Relaxed structures: amorphous SiO2/HfO2 with an oxide layer of 75% Na and 25% B

Each slab has the added oxide between SiO2 below and HfO2 above. Learned potentials melted, quenched and relaxed it. DFT then relaxed only its middle, for up to 12 steps.

A slab (B2Hf24Na6O102Si24), relaxed in r2SCAN:
158
Lattice="10.5 0 0 0 10.5 0 0 0 28" pbc="T T F"
O 7.074 5.351 5.08
O 8.519 3.264 5.151
O 4.987 6.878 5.239
O 9.658 9.838 5.271
O 0.181 1.954 5.419
O 0.359 4.674 5.431
O 10.15 7.222 5.442
O 5.812 2.971 5.518
O 2.232 6.563 5.509
O 7.643 7.976 5.52
O 3.707 4.437 5.554
Si 7.146 3.866 5.748
Si 6.57 6.749 5.73
Si 9.993 3.36 5.842
Si 3.713 6.039 5.902
Si 9.18 8.419 5.947
Si 0.732 6.16 6.011
Si 0.029 0.477 6.071
O 3.584 1.677 6.163
Si 4.358 3.107 6.252
O 1.559 10.446 6.279
Si 2.772 0.63 7.121
O 6.54 6.491 7.318
O 7.267 3.893 7.373
O 9.779 0.637 7.515
O 9.819 3.483 7.453
O 3.912 6.239 7.506
O 0.684 6.24 7.641
O 9.44 8.628 7.566
O 3.672 9.899 7.723
O 4.418 3.445 7.822
O 2.139 1.494 8.349
Si 8.556 4.02 8.328
Si 5.299 6.483 8.33
Si 9.726 9.904 8.591
O 8.817 5.601 8.651
Si 10.313 6.219 8.997
O 5.186 7.97 8.982
Si 4.169 9.242 9.11
Si 4.574 3.83 9.4
O 5.455 5.242 9.409
O 8.416 10.095 9.512
O 0.531 10.195 9.489
Si 1.367 1.096 9.723
O 8.438 3.116 9.676
O 9.983 7.58 9.847
O 2.831 8.701 9.833
O 0.811 5.365 9.943
O 4.908 10.46 9.858
O 0.474 2.412 10.05
O 5.363 2.608 10.182
O 3.201 4.202 10.224
Si 9.567 2.655 10.793
O 2.329 0.785 10.942
Si 5.42 1.093 10.884
Si 2.102 5.204 10.924
Si 8.326 10.436 11.095
O 2.81 6.632 11.299
O 6.863 0.54 11.372
Si 2.496 8.232 11.351
O 9.278 1.202 11.478
Si 9.985 7.853 11.467
Na 6.993 4.434 11.817
O 0.947 8.458 11.823
O 8.901 9.058 11.819
O 9.483 3.851 11.86
O 4.502 1.139 12.206
O 9.776 6.449 12.238
O 1.419 4.682 12.296
O 3.319 9.243 12.309
Si 3.046 0.387 12.372
Si 10.352 4.941 12.797
Na 0.106 0.016 13.605
O 2.262 0.94 13.595
O 5.944 3.981 13.578
Na 3.936 2.975 13.793
O 10.043 4.746 14.297
O 8.831 0.818 14.709
Na 8.478 2.983 14.846
B 5.856 4.265 14.914
Na 8.679 6.191 15.395
O 4.581 4.233 15.514
O 7.051 4.513 15.617
Na 1.76 1.406 15.678
B 9.354 0.386 15.844
O 0.118 10.286 15.874
O 8.728 0.477 17.127
O 2.081 2.968 17.232
O 9.257 3.07 17.288
O 2.304 8.254 17.349
O 2.176 5.462 17.399
O 9.262 5.578 17.416
O 5.708 8.271 17.383
O 9.169 8.41 17.387
O 2.36 0.237 17.453
O 5.659 0.234 17.483
O 5.764 3.004 17.45
Hf 4.011 4.236 17.532
O 5.681 5.518 17.557
Hf 7.399 4.243 17.691
Hf 0.628 9.381 17.68
Hf 0.458 4.229 17.785
Hf 7.37 9.443 17.833
Hf 4.003 9.445 17.879
Hf 2.213 1.665 18.904
Hf 5.7 1.657 18.926
Hf 9.17 1.675 18.87
Hf 2.247 6.803 18.91
Hf 9.207 6.915 18.931
O 3.907 2.761 19.041
Hf 5.696 6.864 18.972
O 0.494 7.938 19.129
O 0.362 0.211 19.206
O 0.44 2.759 19.195
O 7.504 2.759 19.182
O 7.449 8.014 19.242
O 3.959 8.014 19.267
O 3.959 0.242 19.437
O 7.505 0.222 19.383
O 0.47 5.45 19.399
O 3.921 5.473 19.357
O 7.491 5.495 19.37
O 2.203 1.376 21.055
O 5.708 1.372 21.054
O 9.205 1.375 21.058
O 2.202 6.626 21.056
O 5.707 6.623 21.052
O 9.208 6.624 21.052
O 5.706 4.095 21.244
O 5.707 9.344 21.247
O 9.205 9.347 21.248
O 2.206 4.097 21.251
O 9.207 4.096 21.253
O 2.205 9.348 21.253
Hf 0.456 5.212 21.54
Hf 3.956 5.211 21.536
Hf 7.456 5.21 21.534
Hf 0.454 10.462 21.54
Hf 3.956 10.46 21.537
Hf 7.456 10.462 21.538
Hf 2.206 2.624 22.64
Hf 5.705 2.625 22.637
Hf 9.205 2.624 22.644
Hf 2.204 7.875 22.641
Hf 5.706 7.873 22.637
Hf 9.205 7.873 22.638
O 0.455 1.33 23.015
O 3.955 1.328 23.009
O 7.456 1.329 23.014
O 0.453 6.579 23.014
O 3.958 6.577 23.01
O 7.457 6.579 23.007
O 0.456 3.772 23.067
O 3.957 3.77 23.063
O 7.452 3.772 23.064
O 0.453 9.022 23.065
O 3.956 9.019 23.064
O 7.454 9.021 23.065

A slab (B2Hf24Na6O102Si24), relaxed in r2SCAN:
158
Lattice="10.5 0 0 0 10.5 0 0 0 28" pbc="T T F"
O 1.726 0.815 5.112
O 8.563 4.352 5.166
O 8.873 7.211 5.246
O 9.904 9.843 5.234
O 4.494 1.259 5.311
O 7.326 1.817 5.436
O 9.898 2.016 5.471
O 2.766 3.223 5.494
O 5.592 3.574 5.718
Si 0.227 0.651 5.775
Si 2.967 1.622 5.805
Si 8.208 5.837 5.822
O 6.58 5.995 5.775
Si 8.563 2.838 5.852
Si 5.797 2.002 5.979
O 1.761 5.754 5.998
Si 9.53 8.482 6.061
Si 2.728 4.519 6.447
Si 5.654 4.928 6.583
O 0.451 7.987 6.615
O 4.114 5.325 6.709
Si 1.43 6.865 7.149
O 8.553 8.902 7.275
O 0.432 0.506 7.39
O 2.876 1.287 7.399
O 8.64 5.703 7.393
O 8.455 3.114 7.466
O 5.712 1.647 7.55
O 2.737 7.598 7.78
O 2.188 3.916 7.863
O 6.353 4.644 8.029
Si 7.969 4.474 8.24
Si 1.719 0.686 8.374
O 0.811 6.047 8.401
O 6.681 10.021 8.692
Si 8.082 9.222 8.772
Si 5.987 0.952 8.948
O 2.22 9.812 9.019
Si 1.686 4.835 9.132
Si 2.845 8.361 9.187
O 7.896 7.805 9.548
O 1.327 1.589 9.649
O 4.412 8.382 9.665
O 9.121 10.112 9.651
O 4.633 0.745 9.829
O 8.389 4.505 9.771
O 3.099 5.439 9.792
O 6.926 1.902 9.87
O 0.899 4.236 10.362
O 2.059 7.686 10.455
Si 2.774 6.346 11.094
Si 7.751 7.701 11.15
Si 4.787 8.332 11.243
Si 1.305 1.418 11.266
Si 9.299 10.217 11.266
Si 4.327 0.703 11.419
Si 8.341 4.705 11.372
Si 7.095 1.922 11.479
O 0.326 0.12 11.613
O 6.347 8.364 11.571
O 2.872 1.283 11.747
O 7.681 6.184 11.671
O 8.885 8.704 11.828
O 8.239 0.822 11.861
O 7.465 3.429 11.95
O 4.081 7.005 11.883
O 4.237 9.672 11.982
O 5.621 1.47 12.139
O 0.718 2.607 12.131
O 9.721 4.826 12.119
Si 0.784 4.295 12.189
O 1.935 5.567 12.183
Na 2.706 7.824 13.786
O 0.908 4.262 13.88
Na 9.072 7.894 14.026
O 0.617 7.337 14.292
Na 5.386 1.575 14.609
Na 10.33 2.764 15.124
O 7.46 9.011 15.071
Hf 0.853 5.755 15.209
O 7.718 0.924 15.41
O 3.933 2.966 15.518
O 2.99 6.004 15.482
Na 5.988 7.44 15.481
O 3.261 0.539 15.703
O 6.246 5.14 15.662
O 9.394 5.237 15.723
B 7.268 10.144 15.697
O 3.526 8.661 15.769
Hf 4.404 4.775 16.144
B 2.911 9.833 16.145
O 1.411 3.136 16.986
Hf 7.989 4.824 16.983
O 6.653 10.164 17.031
Hf 3.079 2.081 17.064
O 1.108 6.669 17.148
O 1.943 9.662 17.145
O 6.737 3.032 17.201
Hf 8.066 1.403 17.386
O 9.294 2.926 17.379
O 7.342 6.688 17.446
Hf 2.908 7.579 17.403
Na 8.389 8.598 17.389
O 9.593 0.2 17.741
O 4.397 6.22 17.672
O 4.04 3.711 17.95
O 4.46 1.214 18.442
O 4.49 8.525 18.485
O 9.454 5.039 18.621
Hf 0.392 3.328 18.681
Hf 0.617 9.925 18.746
Hf 5.635 2.998 18.845
Hf 5.946 6.791 18.81
Hf 5.629 10.061 18.81
Hf 0.176 6.575 18.906
O 9.851 8.351 18.916
O 7.009 1.32 19.236
O 1.411 1.417 19.151
O 6.593 4.828 19.239
O 1.871 8.171 19.249
O 1.517 4.877 19.316
O 6.922 8.504 19.359
O 0.481 3.104 20.923
O 5.731 3.104 20.929
O 0.479 6.605 20.925
O 5.729 6.606 20.93
O 0.479 10.104 20.924
O 5.728 10.105 20.93
O 3.01 3.105 21.123
O 8.258 3.106 21.127
O 3.008 6.604 21.124
O 8.256 6.608 21.127
O 3.007 10.105 21.124
O 8.256 10.106 21.127
Hf 1.896 1.355 21.407
Hf 7.145 1.356 21.415
Hf 1.897 4.853 21.408
Hf 7.147 4.856 21.413
Hf 1.895 8.354 21.408
Hf 7.143 8.356 21.417
Hf 4.482 3.104 22.514
Hf 9.734 3.105 22.511
Hf 4.48 6.603 22.514
Hf 9.732 6.605 22.511
Hf 4.479 10.104 22.514
Hf 9.732 10.105 22.511
O 0.527 1.356 22.879
O 3.335 1.356 22.937
O 5.776 1.354 22.887
O 8.587 1.356 22.94
O 0.528 4.853 22.879
O 3.336 4.855 22.938
O 5.777 4.854 22.884
O 8.588 4.857 22.939
O 0.527 8.355 22.882
O 3.334 8.355 22.936
O 5.775 8.355 22.889
O 8.587 8.357 22.94

A slab (B2Hf24Na6O102Si24), relaxed in r2SCAN:
158
Lattice="10.5 0 0 0 10.5 0 0 0 28" pbc="T T F"
O 9.453 1.031 5.291
O 2.692 1.472 5.303
O 0.976 9.902 5.283
O 3.265 4.152 5.526
O 4.354 6.725 5.549
O 9.105 8.671 5.49
O 3.424 9.337 5.476
O 8.498 3.562 5.672
Si 9.963 10.041 5.802
O 0.69 3.065 5.921
Si 2.359 10.477 5.898
O 5.934 4.643 5.961
O 8.193 6.123 6.016
Si 9.647 2.476 6.086
Si 2.338 2.895 6.053
Si 4.397 5.188 6.164
Si 4.208 8.184 6.296
Si 7.524 4.675 6.401
Si 8.807 7.499 6.623
O 5.645 8.907 6.574
O 9.979 10.101 7.424
O 2.252 0.192 7.53
O 10.143 7.243 7.486
O 9.347 2.107 7.649
O 2.799 2.696 7.61
O 3.351 7.867 7.649
O 3.961 5.355 7.732
O 7.769 8.031 7.73
O 7.481 0.161 7.776
Si 6.704 9.219 7.76
O 7.533 4.379 7.987
Si 9.003 0.622 8.206
Si 2.952 1.328 8.475
Si 3.072 6.487 8.485
O 1.5 6.109 8.618
O 4.458 0.77 8.738
Si 0.077 6.879 8.955
O 5.735 9.049 9.074
Na 0.606 3.877 9.183
Si 7.896 4.983 9.512
O 9.386 5.842 9.482
O 0.531 8.206 9.716
O 9.067 0.359 9.761
O 2.594 1.967 9.921
O 3.905 6.502 9.902
Si 4.712 10.089 9.866
O 6.621 5.865 10.044
O 3.001 9.599 10.124
O 8.272 3.726 10.472
O 0.289 2.116 10.557
Si 1.566 9.034 10.704
Si 5.236 6.338 10.861
Si 9.959 0.826 11.016
O 5.393 0.069 11.174
Si 1.785 2.349 11.271
O 0.509 10.133 11.323
O 1.582 3.958 11.566
O 5.332 7.686 11.83
O 1.951 7.94 11.788
O 8.858 1.466 12.035
Si 8.421 3.09 12.01
O 4.993 5.406 12.199
O 2.079 1.502 12.542
Na 3.859 0.08 12.594
O 6.947 3.172 12.622
O 9.634 3.94 12.729
Na 7.02 10.376 12.668
Si 0.745 4.309 12.976
O 0.879 5.928 13.169
Si 4.906 6.777 13.215
Si 1.801 7.276 13.245
O 4.463 2.063 13.589
O 3.313 6.851 13.629
Si 5.922 2.652 13.866
O 1.419 3.527 14.197
O 1.124 8.353 14.217
O 6.969 1.414 14.405
O 2.833 10.113 14.417
O 5.764 7.035 14.503
B 1.539 9.671 14.554
O 0.637 0.192 14.738
Hf 2.475 1.643 14.718
Na 7.603 5.655 14.837
O 5.912 3.868 14.896
Na 2.836 5.103 14.978
B 7.578 1.62 15.638
O 8.857 1.566 16.009
O 3.943 1.817 16.252
O 9.258 5.906 16.422
O 1.377 1.905 16.464
Na 0.13 3.954 16.528
O 4.179 5.57 16.584
O 1.489 5.883 16.563
O 9.36 9.02 16.596
O 6.591 9.166 16.643
O 6.65 1.964 16.655
O 1.364 9.08 16.71
O 4.127 9.067 16.66
Hf 0.042 0.205 16.841
O 6.636 5.599 16.82
Hf 5.411 3.96 16.919
Hf 5.331 7.347 16.931
Hf 0.054 7.334 17.026
Hf 5.206 0.229 17.082
O 9.062 3.747 18.125
Hf 2.667 5.534 18.136
Hf 8.137 5.566 18.149
Hf 2.56 2.111 18.164
O 3.855 3.697 18.176
Hf 2.72 9.03 18.199
Hf 7.964 9.075 18.151
O 9.105 0.385 18.333
Hf 8.028 2.112 18.285
O 3.861 7.284 18.372
O 3.802 0.358 18.462
O 9.151 7.338 18.53
O 6.532 0.317 18.644
O 1.256 0.354 18.581
O 6.549 3.725 18.613
O 1.41 3.808 18.63
O 6.576 7.415 18.579
O 1.333 7.329 18.667
O 2.466 2.075 20.294
O 7.717 2.074 20.295
O 2.466 5.568 20.292
O 7.715 5.571 20.297
O 2.465 9.073 20.289
O 7.714 9.072 20.294
O 5.188 2.069 20.483
O 10.438 2.077 20.49
O 5.188 5.566 20.488
O 10.436 5.572 20.488
O 5.186 9.068 20.486
O 10.437 9.073 20.49
Hf 1.052 0.325 20.776
Hf 6.303 0.32 20.776
Hf 1.056 3.825 20.778
Hf 6.306 3.819 20.776
Hf 1.051 7.322 20.773
Hf 6.302 7.318 20.777
Hf 3.72 2.068 21.877
Hf 8.969 2.074 21.881
Hf 3.717 5.566 21.877
Hf 8.968 5.571 21.88
Hf 3.715 9.067 21.874
Hf 8.965 9.071 21.88
O 2.422 0.319 22.249
O 2.421 7.323 22.245
O 4.864 0.318 22.299
O 7.672 0.322 22.252
O 10.114 0.324 22.301
O 2.425 3.823 22.253
O 4.867 3.815 22.302
O 7.674 3.822 22.253
O 10.117 3.825 22.306
O 4.862 7.316 22.301
O 7.67 7.325 22.252
O 10.113 7.321 22.302

A slab (B2Hf24Na6O102Si24), relaxed in r2SCAN:
158
Lattice="10.5 0 0 0 10.5 0 0 0 28" pbc="T T F"
O 9.097 1.572 5.075
O 8.231 4.339 5.163
O 7.171 6.848 5.165
O 8.261 9.441 5.221
O 0.413 10.182 5.464
Si 9.341 0.075 5.726
O 5.529 4.785 5.835
Si 7.1 5.345 5.845
O 3.192 10.084 5.816
Si 8.939 3.014 5.867
Si 7.196 8.347 5.853
O 5.653 8.899 5.871
O 5.599 0.946 6.049
O 2.897 3.779 6.288
O 10.487 3.394 6.378
Si 4.717 10.113 6.436
Si 1.708 10.411 6.448
O 1.726 1.472 6.887
O 7.702 2.66 6.891
Si 4.393 4.19 6.894
Si 1.526 3.075 6.952
Si 6.295 1.896 7.188
O 9.164 0.213 7.344
O 7.541 5.536 7.405
O 7.702 8.119 7.382
O 5.116 2.912 7.59
O 1.435 9.415 7.704
O 4.487 10.1 8.045
O 4.138 5.215 8.127
Si 7.386 6.855 8.349
O 6.744 0.899 8.379
O 1.603 3.578 8.485
Si 8.28 0.438 8.664
O 5.848 6.997 8.848
Si 1.31 9.458 9.309
Si 4.9 5.81 9.422
Na 8.629 3.814 9.461
O 0.66 0.398 9.635
O 9.005 1.531 9.609
O 8.361 6.59 9.604
O 8.025 9.617 9.594
Si 4.159 10.012 9.642
O 2.813 9.15 9.839
O 0.411 8.294 9.962
Si 1.549 3.789 10.079
O 5.868 4.67 10.095
O 3.811 0.888 10.402
O 5.422 9.313 10.351
O 0.14 3.105 10.488
O 1.548 5.334 10.51
O 3.898 6.458 10.48
Si 10.439 1.462 10.682
O 2.816 3.123 10.798
Si 6.952 9.461 10.804
Si 8.28 6.806 11.241
O 7.283 2.916 11.438
Si 2.913 1.669 11.541
Si 2.632 6.111 11.451
Si 6.489 4.336 11.579
Si 0.419 8.041 11.591
O 7.365 8.1 11.576
O 6.987 0.266 11.766
O 1.322 1.267 11.787
O 7.625 5.465 11.845
O 9.75 6.934 11.839
O 9.409 1.312 12.05
O 1.852 7.4 12.015
Si 7.796 1.598 12.255
O 0.14 9.39 12.355
O 5.403 4.314 12.723
O 3.219 5.255 12.675
O 3.678 1.633 12.942
B 4.543 5.339 13.204
Hf 0.107 0.346 13.749
Na 5.494 0.432 13.842
O 7.479 1.654 13.819
O 9.377 3.529 14.087
O 4.882 6.255 14.054
O 1.22 3.036 14.249
B 0.169 3.933 14.334
O 1.867 0.121 14.385
O 9.446 9.539 14.749
Hf 2.853 1.928 14.843
O 0.381 5.219 14.813
Na 2.797 5.723 14.962
O 3.907 3.724 15.369
Na 6.525 5.787 15.358
Hf 8.35 2.486 15.468
O 4.742 1.426 15.714
O 10.065 1.481 15.699
O 6.586 3.457 16.18
Si 5.019 2.942 16.28
Hf 8.437 9.135 16.34
Na 1.444 9.481 16.314
O 7.673 0.579 16.592
O 6.868 7.858 16.586
O 2.117 1.312 16.673
Hf 0.241 5.737 16.726
O 1.845 7.025 16.657
O 9.242 4.019 16.79
O 9.73 7.578 16.873
O 1.572 4.198 17.087
Hf 0.642 2.395 17.342
O 4.487 3.082 17.828
O 4.258 8.754 18.007
O 9.221 9.606 18.204
Na 3.761 0.754 18.309
O 4.282 6.078 18.303
Hf 5.888 7.66 18.299
Hf 2.776 7.479 18.356
O 9.511 2.062 18.501
Hf 7.995 0.776 18.578
Hf 3.043 4.237 18.567
Hf 8.197 4.259 18.575
O 9.658 5.792 18.647
O 6.96 5.825 18.948
Hf 9.897 7.85 18.922
O 1.224 8.795 18.896
O 7.033 2.511 19.03
O 1.821 2.579 19.045
O 1.751 5.853 19.109
O 6.799 9.35 19.052
O 3.009 0.616 20.66
O 8.261 0.624 20.667
O 3.011 4.12 20.661
O 8.261 4.114 20.666
O 3.011 7.618 20.665
O 8.26 7.618 20.666
O 0.482 0.618 20.855
O 5.733 0.619 20.856
O 0.483 4.119 20.858
O 5.733 4.117 20.859
O 0.482 7.618 20.859
O 5.734 7.617 20.86
Hf 1.597 2.369 21.142
Hf 1.599 5.869 21.147
Hf 6.848 5.867 21.149
Hf 1.598 9.368 21.146
Hf 6.848 9.369 21.147
Hf 6.851 2.368 21.152
Hf 4.261 0.616 22.245
Hf 9.514 0.618 22.25
Hf 4.261 4.116 22.248
Hf 4.262 7.616 22.249
Hf 9.513 7.617 22.25
Hf 9.514 4.117 22.251
O 2.967 2.369 22.615
O 8.218 2.371 22.629
O 2.967 5.868 22.622
O 8.218 5.869 22.622
O 2.967 9.372 22.62
O 8.218 9.371 22.62
O 0.162 2.367 22.671
O 5.409 2.365 22.674
O 0.16 5.868 22.673
O 5.409 5.866 22.674
O 0.16 9.368 22.673
O 5.408 9.367 22.671

A slab (B2Hf24Na6O102Si24), relaxed in r2SCAN:
158
Lattice="10.5 0 0 0 10.5 0 0 0 29" pbc="T T F"
O 8.393 4.509 5.476
O 8.244 7.063 5.466
O 7.973 9.884 5.551
O 0.347 5.81 5.688
O 7.394 2.097 5.819
O 5.726 4.216 5.951
O 3.001 4.612 5.98
Si 9.213 5.822 6.003
O 9.852 1.128 6.155
Si 8.248 0.815 6.327
Si 7.237 3.66 6.255
Si 8.273 8.459 6.308
O 0.649 3.451 6.398
Si 1.443 4.853 6.491
O 4.195 2.248 6.588
Si 4.308 3.884 6.675
O 9.821 8.393 6.745
Si 0.405 1.994 7.035
O 1.873 1.411 7.285
O 9.158 5.789 7.63
O 1.326 9.439 7.555
Si 3.43 1.327 7.675
O 7.431 8.527 7.723
O 3.8 10.243 7.78
O 7.784 0.582 7.881
O 7.485 3.846 7.868
O 1.698 5.361 8.021
Si 0.031 8.687 8.147
O 4.382 4.26 8.279
O 3.086 7.684 8.342
O 10.147 2.132 8.43
Si 2.68 9.255 8.402
Si 8.338 4.94 8.726
Si 7.905 9.722 8.762
Si 1.965 6.646 8.961
O 0.535 7.417 9.018
O 3.798 1.893 9.147
O 9.495 9.501 9.091
Si 4.378 3.326 9.606
Si 10.325 2.912 9.814
O 9.312 4.149 9.756
O 7.612 5.908 9.838
O 1.286 3.544 10.026
O 2.528 9.691 9.964
O 7.03 9.779 10.09
O 5.826 3.227 10.262
B 2.194 4.475 10.425
O 2.071 5.875 10.402
O 3.44 4.023 10.724
O 9.957 1.849 10.977
Si 7.469 6.162 11.456
Si 7.453 9.35 11.604
Si 2.56 10.064 11.552
O 7.21 7.744 11.702
Si 6.205 3.577 11.807
O 9.001 9.806 11.775
O 3.553 0.808 11.927
O 1.026 10.438 11.912
Si 10.041 0.531 11.993
O 7.694 3.061 11.975
O 6.213 5.242 11.994
O 3.023 8.737 12.362
O 8.736 5.808 12.464
O 5.03 2.964 12.748
O 6.529 10.12 12.653
O 0.799 4.032 12.759
Na 1.452 6.336 12.951
Hf 9.353 3.252 13.074
Si 4.004 1.762 13.184
O 9.713 1.271 13.373
O 2.646 2.349 13.841
B 8.862 6.408 13.786
Si 3.274 8.687 14.024
Si 1.586 3.588 14.134
Na 5.534 6.511 14.143
Si 5.899 10.128 14.155
O 4.902 0.923 14.261
O 10.116 6.536 14.306
O 4.934 8.813 14.275
O 8.189 3.593 14.541
O 3.017 7.165 14.469
O 7.835 6.768 14.587
O 2.466 9.842 14.695
O 2.386 4.731 14.869
Na 0.89 0.757 15.026
O 0.297 3.066 14.989
O 7.009 10.09 15.29
Na 6.225 3.866 16.149
Hf 9.108 3.058 16.24
Hf 2.733 6.149 16.287
Hf 9.345 6.807 16.273
O 9.882 1.11 16.647
Na 3.362 10.289 16.625
O 8.649 4.96 16.707
O 4.674 5.582 16.689
O 7.5 2.016 16.794
Hf 8.053 0.095 16.936
O 0.685 6.138 17.019
O 9.257 8.72 16.963
Na 5.808 7.666 17.238
O 3.198 7.943 17.231
O 2.04 1.606 17.518
O 7.855 6.824 17.922
O 2.684 4.935 18.051
O 9.791 3.51 18.249
O 6.978 9.539 18.227
Hf 0.235 1.533 18.44
O 6.504 4.404 18.463
Hf 4.621 4.966 18.716
Hf 8.298 4.992 18.814
Hf 0.981 5.106 18.983
Hf 8.442 8.432 18.973
O 3.91 10.224 18.988
O 9.313 0.059 19.078
Hf 3.062 1.503 19.23
Hf 3.266 8.258 19.164
O 4.414 3.029 19.302
O 4.78 6.919 19.38
O 9.854 6.325 19.495
O 1.292 0.293 19.634
O 1.182 3.081 19.736
O 1.778 7.037 19.787
O 7.193 7.66 20.513
O 8.836 4.393 20.846
O 9.492 8.588 20.78
Hf 10.208 0.01 21.129
O 3.783 4.98 21.055
O 3.8 1.601 21.215
O 6.414 1.599 21.164
O 9.121 1.703 21.192
O 6.311 5.046 21.174
O 3.85 8.45 21.179
O 1.029 5.073 21.398
Hf 0.359 7.069 21.381
Hf 5.29 3.327 21.55
Hf 5.396 6.86 21.581
O 1.101 1.414 21.722
Hf 10.458 3.271 21.657
Hf 5.197 0.04 21.893
O 1.122 9.018 21.928
Hf 7.972 8.282 22.252
O 5.996 8.809 22.382
Hf 7.883 4.974 22.576
O 9.275 6.706 22.588
Hf 7.75 1.66 22.729
Hf 2.576 5.076 22.7
O 8.711 10.181 22.691
Hf 2.817 8.423 22.837
Hf 2.676 1.796 22.861
O 3.923 3.397 23.091
O 6.644 3.413 23.059
O 6.845 6.648 23.078
O 4.002 6.688 23.1
O 1.547 6.831 23.142
O 9.119 3.33 23.21
O 1.446 3.406 23.263
O 3.377 10.378 23.286
O 6.134 0.717 23.468

A slab (B2Hf24Na6O102Si24), relaxed in r2SCAN:
158
Lattice="10.5 0 0 0 10.5 0 0 0 28" pbc="T T F"
O 4.413 2.258 5.147
O 3.94 5.146 5.198
O 2.058 3.404 5.336
O 4.41 7.723 5.452
O 5.436 10.142 5.539
O 2.868 0.084 5.608
O 1.858 6.798 5.607
Si 3.628 3.621 5.681
O 9.622 7.086 5.656
O 0.536 1.276 5.845
O 7.02 7.79 5.813
Si 4.308 0.776 5.896
Si 3.434 6.524 5.934
O 0.703 9.109 6.026
Si 5.616 8.594 6.103
O 10.113 3.799 6.177
Si 0.883 2.815 6.265
O 7.891 5.193 6.286
Si 0.564 7.515 6.284
Si 1.424 10.497 6.345
Si 8.194 6.815 6.407
O 8.135 2.381 6.998
Si 8.693 3.921 6.95
O 3.928 3.719 7.27
O 4.317 1.161 7.488
O 3.536 6.479 7.543
O 5.439 8.671 7.719
O 1.507 2.741 7.782
O 0.491 7.145 7.88
O 1.609 0.13 7.967
O 6.822 0.281 8.016
O 8.406 7.182 7.988
Si 4.563 2.6 8.225
Si 7.302 1.797 8.282
O 6.127 2.892 8.323
O 8.848 4.271 8.511
Si 1.221 1.483 8.769
Si 9.74 7.282 8.926
Si 6.03 9.64 8.87
Na 6.485 5.31 9.064
Si 3.046 6.232 9.089
O 10.241 1.514 9.331
O 1.913 5.1 9.264
O 9.908 8.689 9.639
O 4.773 10.364 9.718
O 7.894 1.64 9.8
O 4.228 2.506 9.779
O 2.534 7.615 9.802
O 4.394 5.769 9.928
O 7.024 9.032 9.948
O 2.213 1.229 10.03
Si 9.283 4.639 10.044
O 9.618 6.216 10.085
Si 3.804 1.027 10.378
O 0.184 4.001 10.459
B 1.467 4.624 10.524
Si 9.279 1.281 10.618
O 7.855 4.487 10.823
O 6.183 7.027 11.18
Si 9.88 8.816 11.266
Si 2.365 8.038 11.365
O 9.698 10.416 11.378
Si 4.823 6.196 11.468
Si 6.934 8.447 11.484
O 2.125 4.753 11.646
O 2.68 9.588 11.608
O 9.342 2.296 11.832
O 0.746 8.015 11.804
O 8.508 8.196 11.877
O 3.961 1.151 11.992
O 3.587 7.113 12.104
O 5.538 4.885 12.215
Si 7.205 4.641 12.36
O 6.069 9.267 12.508
Si 2.868 0.198 12.832
Na 3.362 3.306 12.895
B 8.973 2.941 12.975
O 7.573 3.217 13.088
O 8.071 5.743 13.1
O 1.674 1.16 13.245
Na 0.909 5.067 13.545
O 9.89 3.373 13.841
O 3.421 9.891 14.079
Hf 5.21 8.947 14.391
O 6.132 7.222 14.603
Hf 0.677 2.021 14.836
O 2.22 3.603 14.849
Hf 8 6.826 14.795
O 9.572 0.863 14.852
O 9.12 8.419 14.976
Na 7.454 1.726 15.103
O 6.336 10.186 15.242
Hf 9.728 9.839 16.203
O 1.204 0.471 16.276
O 8.315 5.767 16.349
O 4.333 8.617 16.308
O 0.315 2.993 16.6
Hf 2.484 4.498 16.643
O 4.101 5.662 16.568
O 0.816 5.625 16.723
O 4.431 0.603 16.98
O 7.915 3.008 17.049
Hf 2.819 10.039 17.073
O 8.049 10.385 17.099
Hf 9.477 4.391 17.334
Hf 6.026 9.901 17.262
O 10.471 8.439 17.456
Hf 4.239 7.125 17.897
O 2.592 3.09 17.971
O 6.031 8.079 18.142
O 2.605 8.284 18.083
Hf 0.949 6.956 18.327
Na 8.261 7.608 18.344
Hf 8.228 1.605 18.395
Hf 0.973 1.941 18.38
Na 4.621 2.308 18.379
O 9.931 0.529 18.678
O 2.705 5.84 18.75
O 2.42 0.46 18.77
O 6.391 0.707 18.802
O 9.785 5.822 18.808
O 9.764 3.089 18.874
O 4.509 1.758 20.448
O 8.009 1.758 20.448
O 1.007 1.76 20.45
O 1.008 7.011 20.458
O 4.507 7.009 20.452
O 8.012 7.008 20.455
O 1.01 4.485 20.65
O 4.509 4.484 20.649
O 8.011 4.483 20.648
O 1.01 9.733 20.647
O 4.511 9.732 20.645
O 8.014 9.731 20.648
Hf 2.76 0.347 20.933
Hf 6.263 0.346 20.932
Hf 9.761 0.347 20.934
Hf 2.76 5.599 20.941
Hf 6.261 5.596 20.939
Hf 9.76 5.599 20.942
Hf 1.009 3.011 22.036
Hf 4.509 3.009 22.034
Hf 8.01 3.009 22.034
Hf 1.01 8.264 22.04
Hf 4.511 8.262 22.037
Hf 8.012 8.261 22.038
O 2.762 1.716 22.404
O 6.26 1.717 22.402
O 9.757 1.715 22.407
O 2.765 6.968 22.412
O 6.258 6.968 22.407
O 9.758 6.966 22.416
O 2.759 4.157 22.464
O 6.26 4.157 22.462
O 9.76 4.156 22.464
O 2.76 9.409 22.46
O 6.262 9.409 22.459
O 9.762 9.408 22.463
